Relaxed structures: P63mc GaN(10-10) on Pcca BiGaO3(100)

3 cells of GaN(10-10) on 1 of BiGaO3(100), with [0001] along [010]; the film is strained by +3.5% and −0.8% in the plane and −1.0% along its normal. The learned potential PET-MAD placed the film on the substrate, for up to three pairs of terminations. DFT then relaxed up to 6 Å on each side of the interface, with the rest of the substrate held and the rest of the film rigid, and the same atoms of each slab alone.

The interface (14 Bi, 56 Ga, 42 N and 42 O atoms), relaxed in r2SCAN+rVV10:
154
Lattice="5.1431 0 0 0 9.8779 0 0 0 50.4" pbc="T T F"
O 3.679 4.163 6.681
O 3.116 6.975 6.788
O 1.654 9.649 6.803
Bi 4.786 5.827 7.133
Bi 0.261 1.045 7.566
Ga 2.668 8.46 7.705
Ga 2.75 3.908 8.208
O 4.213 9.347 8.317
O 0.973 4.083 8.385
O 3.402 2.423 9.079
O 3.691 5.306 9.287
O 1.954 7.8 9.311
O 1.083 0.722 9.561
Bi 0.038 8.764 10.299
Ga 2.596 1.407 10.395
Bi 0.042 3.749 10.36
Ga 2.566 6.405 10.366
O 1.085 5.54 11.051
O 3.913 0.478 11.242
O 1.838 2.521 11.692
O 3.322 7.296 11.812
O 3.956 4.435 12.216
O 1.187 9.374 12.216
Bi 0 1.125 13.058
Ga 2.572 3.549 13.058
Bi 0 6.064 13.058
Ga 2.572 8.488 13.058
O 1.187 4.435 13.899
O 3.956 9.374 13.899
O 3.289 2.47 14.411
O 1.854 7.408 14.411
O 1.187 0.504 14.923
O 3.956 5.443 14.923
Ga 2.572 1.39 15.764
Bi 0 3.814 15.764
Ga 2.572 6.329 15.764
Bi 0 8.753 15.764
O 3.956 0.504 16.605
O 1.187 5.443 16.605
O 1.854 2.47 17.118
O 3.289 7.408 17.118
O 3.956 4.435 17.63
O 1.187 9.374 17.63
Bi 0 1.125 18.471
Ga 2.572 3.549 18.471
Bi 0 6.064 18.471
Ga 2.572 8.488 18.471
O 1.187 4.435 19.312
O 3.956 9.374 19.312
O 1.835 7.271 19.682
O 3.299 2.521 19.829
O 1.188 0.466 20.353
O 4.159 5.644 20.583
Ga 2.554 1.405 21.115
Ga 2.581 6.436 21.142
Bi 0.05 3.793 21.189
Bi 4.984 8.805 21.28
O 3.982 0.673 22
O 1.607 5.21 22.159
O 2.945 7.919 22.223
O 1.774 2.441 22.451
Ga 2.528 3.925 23.209
O 4.329 4.032 23.245
O 0.499 9.086 23.519
Ga 2.258 8.543 23.815
Bi 4.875 1.088 24.135
O 2.872 0.24 24.648
Bi 0.228 5.647 24.718
O 1.924 4.216 24.909
O 2.211 7.059 24.887
N 4.829 0.714 26.51
N 4.728 4.133 26.53
Ga 2.894 0.618 26.56
Ga 2.809 4.033 26.582
Ga 2.847 7.226 26.635
N 4.758 7.193 26.625
N 2.219 2.319 27.321
Ga 0.258 2.395 27.32
Ga 0.255 8.893 27.336
N 2.204 8.905 27.408
N 2.155 5.616 27.508
Ga 0.213 5.65 27.62
Ga 2.823 2.331 29.216
N 4.78 2.356 29.211
N 4.776 8.934 29.24
Ga 2.804 5.625 29.326
Ga 2.822 8.928 29.259
N 4.743 5.63 29.413
Ga 0.24 0.702 30.119
N 2.2 0.702 30.122
N 2.192 3.954 30.137
N 2.189 7.293 30.147
Ga 0.243 3.956 30.17
Ga 0.239 7.316 30.168
Ga 2.812 0.693 31.983
N 4.766 0.696 31.999
Ga 2.812 3.986 31.983
N 4.766 3.989 31.999
Ga 2.812 7.279 31.983
N 4.766 7.281 31.999
Ga 0.24 2.341 32.878
N 2.195 2.341 32.861
Ga 0.24 5.634 32.878
N 2.195 5.634 32.861
Ga 0.24 8.927 32.878
N 2.195 8.926 32.861
Ga 2.812 2.34 34.711
N 4.766 2.342 34.727
Ga 2.812 5.632 34.711
N 4.766 5.635 34.727
Ga 2.812 8.925 34.711
N 4.766 8.927 34.727
Ga 0.24 0.695 35.605
N 2.195 0.695 35.589
Ga 0.24 3.988 35.605
N 2.195 3.987 35.589
Ga 0.24 7.28 35.605
N 2.195 7.28 35.589
Ga 2.812 0.693 37.438
Ga 2.812 3.986 37.438
Ga 2.812 7.279 37.438
N 4.766 0.696 37.454
N 4.766 3.989 37.454
N 4.766 7.281 37.454
Ga 0.24 2.341 38.333
N 2.195 2.341 38.317
Ga 0.24 5.634 38.333
N 2.195 5.634 38.317
Ga 0.24 8.927 38.333
N 2.195 8.926 38.317
Ga 2.795 2.34 40.176
N 4.756 2.34 40.183
Ga 2.795 5.633 40.176
N 4.756 5.633 40.183
Ga 2.795 8.925 40.176
N 4.756 8.925 40.183
Ga 0.254 0.694 41.006
N 2.197 0.694 41.037
Ga 0.254 3.987 41.006
N 2.197 3.986 41.037
Ga 0.254 7.279 41.006
N 2.197 7.279 41.037
N 4.737 0.693 42.916
N 4.737 3.986 42.916
N 4.737 7.279 42.916
Ga 2.787 0.694 42.968
Ga 2.787 3.987 42.968
Ga 2.787 7.279 42.968
Ga 0.385 2.339 43.488
Ga 0.385 5.632 43.488
Ga 0.385 8.925 43.488
N 2.185 2.34 43.718
N 2.185 5.633 43.718
N 2.185 8.925 43.718

The strained slab of P63mc GaN(10-10) alone (42 Ga and 42 N atoms), relaxed in r2SCAN+rVV10:
84
Lattice="5.1431 0 0 0 9.8779 0 0 0 30.24" pbc="T T F"
N 4.75 0.693 6.57
N 4.749 3.986 6.57
N 4.75 7.278 6.57
Ga 2.948 0.693 6.778
Ga 2.948 3.985 6.778
Ga 2.948 7.278 6.778
Ga 0.209 2.339 7.306
Ga 0.209 5.632 7.306
Ga 0.208 8.925 7.306
N 2.159 2.339 7.362
N 2.159 5.632 7.362
N 2.159 8.924 7.362
N 4.762 2.339 9.244
N 4.762 5.632 9.244
N 4.762 8.925 9.244
Ga 2.822 2.339 9.265
Ga 2.821 5.631 9.265
Ga 2.822 8.924 9.265
Ga 0.218 0.693 10.099
N 2.179 0.693 10.093
Ga 0.218 3.986 10.099
N 2.179 3.985 10.093
Ga 0.218 7.278 10.099
N 2.179 7.278 10.093
Ga 2.804 0.692 11.944
Ga 2.804 3.984 11.944
Ga 2.804 7.277 11.944
N 4.759 0.694 11.96
N 4.759 3.987 11.96
N 4.759 7.279 11.96
Ga 0.232 2.34 12.839
N 2.187 2.339 12.823
Ga 0.232 5.632 12.839
N 2.187 5.632 12.823
Ga 0.232 8.925 12.839
N 2.187 8.925 12.823
Ga 2.804 2.338 14.672
N 4.759 2.34 14.688
Ga 2.804 5.63 14.672
N 4.759 5.633 14.688
Ga 2.804 8.923 14.672
N 4.759 8.926 14.688
Ga 0.232 0.693 15.567
N 2.187 0.693 15.55
Ga 0.232 3.986 15.567
N 2.187 3.986 15.55
Ga 0.232 7.279 15.567
N 2.187 7.278 15.55
Ga 2.804 0.692 17.4
N 4.759 0.694 17.416
Ga 2.804 3.984 17.4
N 4.759 3.987 17.416
Ga 2.804 7.277 17.4
N 4.759 7.279 17.416
Ga 0.232 2.34 18.294
N 2.187 2.339 18.278
Ga 0.232 5.632 18.294
N 2.187 5.632 18.278
Ga 0.232 8.925 18.294
N 2.187 8.925 18.278
Ga 2.787 2.338 20.138
N 4.748 2.338 20.145
Ga 2.787 5.631 20.138
N 4.748 5.631 20.145
Ga 2.787 8.923 20.138
N 4.748 8.923 20.145
Ga 0.246 0.692 20.967
N 2.19 0.692 20.999
Ga 0.246 3.985 20.967
N 2.19 3.984 20.999
Ga 0.246 7.278 20.967
N 2.19 7.277 20.999
Ga 2.78 0.692 22.929
N 4.729 0.692 22.877
Ga 2.78 3.985 22.929
N 4.729 3.984 22.877
Ga 2.78 7.277 22.929
N 4.729 7.277 22.877
Ga 0.377 2.338 23.45
Ga 0.377 5.63 23.45
Ga 0.377 8.923 23.45
N 2.177 2.338 23.68
N 2.177 5.631 23.68
N 2.177 8.923 23.68
